Relaxed point defects in GaAlSb2 (R3m)

Each is one defect in a periodic cell, named by the atoms that it adds and removes. Nearby atoms may have rearranged, and its site needn't be the most stable one. Unless it was free, the lattice is the bulk crystal's, which may come from another functional.

Sn in place of one Sb atom (Al24Ga24Sb47Sn, charge -1), relaxed in r2SCAN:
96
Lattice="13.0621 7.5414 0 13.0621 -7.5414 0 -4.354 5.0276 -14.2109" pbc="T T T"
Sb 8.713 -2.508 -11.555
Sb 2.164 1.256 -11.558
Sb 6.54 1.258 -11.559
Sb 10.886 1.253 -11.557
Sb 15.25 1.265 -11.562
Sb 0.008 5.026 -11.558
Sb 4.357 5.041 -11.558
Sb 8.7 5.021 -11.569
Sb 13.055 5.032 -11.552
Sb 17.417 5.041 -11.562
Sb 6.528 8.802 -11.56
Sb 10.885 8.791 -11.555
Al 4.354 0.02 -10.674
Al 8.706 0.007 -10.657
Al 13.076 0.003 -10.677
Al -2.169 3.767 -10.669
Al 2.194 3.767 -10.666
Al 6.523 3.768 -10.663
Al 10.881 3.77 -10.666
Al 15.243 3.779 -10.668
Al 19.594 3.777 -10.67
Al 4.359 7.54 -10.657
Al 8.705 7.533 -10.675
Al 13.069 7.545 -10.652
Sb 10.879 -3.771 -7.989
Sb 4.348 0.001 -7.999
Sb 8.713 -0.011 -7.981
Sb 13.07 0.001 -8.002
Sb 17.417 0.011 -7.98
Sb 2.175 3.77 -7.984
Sb 6.532 3.773 -7.984
Sb 10.88 3.769 -7.985
Sb 15.242 3.772 -7.987
Sb 19.597 3.776 -7.991
Sb 8.703 7.529 -7.999
Sb 13.055 7.536 -7.976
Ga 6.525 -1.25 -7.099
Ga 10.903 -1.254 -7.097
Ga 15.248 -1.257 -7.098
Ga 0.002 2.513 -7.096
Ga 4.361 2.51 -7.097
Ga 8.71 2.506 -7.095
Ga 13.069 2.512 -7.102
Ga 17.427 2.52 -7.087
Ga 21.772 2.498 -7.103
Ga 6.534 6.285 -7.092
Ga 10.885 6.282 -7.087
Ga 15.247 6.285 -7.093
Sb 6.539 -1.261 -4.452
Sb 10.88 -1.261 -4.45
Sb 21.769 2.52 -4.455
Sb 13.059 -5.023 -4.437
Sb 15.236 -1.259 -4.44
Sb 19.592 -1.253 -4.434
Sb 4.358 2.513 -4.437
Sb 8.71 2.508 -4.436
Sb 13.059 2.512 -4.442
Sb 17.417 2.52 -4.428
Sb 10.88 6.289 -4.429
Sb 15.243 6.282 -4.434
Al 8.711 -2.516 -3.535
Al 13.057 -2.507 -3.539
Al 17.418 -2.514 -3.547
Al 6.534 1.246 -3.54
Al 10.889 1.246 -3.538
Al 2.179 1.258 -3.548
Al 15.241 1.257 -3.546
Al 19.602 1.263 -3.539
Al 23.941 1.266 -3.54
Al 8.708 5.024 -3.545
Al 13.063 5.028 -3.548
Al 17.43 5.036 -3.534
Sn 8.702 -2.515 -0.905
Sb 13.056 -2.533 -0.863
Sb 17.415 -2.517 -0.873
Sb 2.182 1.254 -0.872
Sb 6.549 1.26 -0.865
Sb 10.864 1.262 -0.861
Sb 15.239 1.256 -0.868
Sb 19.577 1.269 -0.865
Sb 23.957 1.276 -0.865
Sb 8.71 5.035 -0.871
Sb 13.064 5.031 -0.875
Sb 17.422 5.011 -0.861
Ga 15.246 -3.771 -0.008
Ga 6.591 -3.742 -0.011
Ga 10.832 -3.732 -0.014
Ga 8.713 -0.069 -0.015
Ga 0.001 0.002 -0.008
Ga 4.372 -0.008 -0.012
Ga 13.057 -0.007 -0.022
Ga 17.423 -0.007 -0.005
Ga 21.774 0.018 -0.016
Ga 6.536 3.771 -0.013
Ga 10.895 3.773 -0.012
Ga 15.244 3.774 -0.007
